Monoclinic CaCoRuGe2 from first principles

This crystal was modelled from CaCoRuGe2 (I-4m2; itself a constructed crystal) by rearranging the Co and Ru atoms into a pattern of space group C2.

VASP relaxed the cell in r2SCAN, with PBE PAW potentials (Ca_sv, Co, Ge_d, Ru_pv), a 500 eV cutoff, Gaussian smearing of 0.1 eV. A copy was also relaxed with PBEsol (GPAW) and the machine-learned potential SevenNet-0.

Computing times, on virtual CPUs of a shared Intel Xeon server
Method | k-points | One run
r2SCAN (VASP) | 6×6×6 | not given
r2SCAN (GPAW) | 6×6×6 | 35 min on 8 CPUs
PBEsol (GPAW) | 6×6×6 | 11 min on 8 CPUs
SevenNet-0 | n/a | under 1 s on 1 CPU
One run is the wall time to compute the 15-atom cell from scratch, at fixed geometry with those k-points, plus any analysis of its bands, orbitals and charges, which differs between methods.

The properties listed below are for a state with no moment on Co. The density of states is a broadened average over interpolated bands, and can be 20% or more from the value at the Fermi level itself. A review of the runs doubts the density of states, as the average over energy may be far from the value at the Fermi level itself, and can even change the other way.

Formation energy (eV/atom): r2SCAN gives −0.488, PBEsol gives −0.505, SevenNet-0 gives −0.506
Volume per atom (Å³): r2SCAN gives 17.08, PBEsol gives 16.82, SevenNet-0 gives 17.60
Bulk modulus (GPa): SevenNet-0 gives 94
Density of states within 0.4 eV of E_F (states/eV per atom): r2SCAN gives 0.53, PBEsol gives 0.59

It has no band gap in r2SCAN, and the states at the Fermi level are mainly Co d and Ru d.

At 0 K, SevenNet-0 finds no imaginary vibration in a supercell of 60 atoms. In r2SCAN another ordering, of space group F222, lies 3 meV/atom lower.

{"space_group": "C2 (No. 5)", "abc_angstrom": [5.806, 17.358, 5.852], "angles": [90, 119.68, 90], "sites": [["Ca", "2a", 0, 0, 0], ["Ca", "2a", 0, 0.6667, 0], ["Ca", "2a", 0, 0.3332, 0], ["Co", "2b", 0, 0.5862, 0.5], ["Co", "2b", 0, 0.249, 0.5], ["Ru", "2b", 0, 0.9153, 0.5], ["Ge", "4c", 0.1406, 0.1692, 0.2675], ["Ge", "4c", 0.1325, 0.8283, 0.2654], ["Ge", "4c", 0.1259, 0.5024, 0.2632], ["Co", "2b", 0, 0.7486, 0.5], ["Ru", "2b", 0, 0.4149, 0.5], ["Ru", "2b", 0, 0.0862, 0.5]]}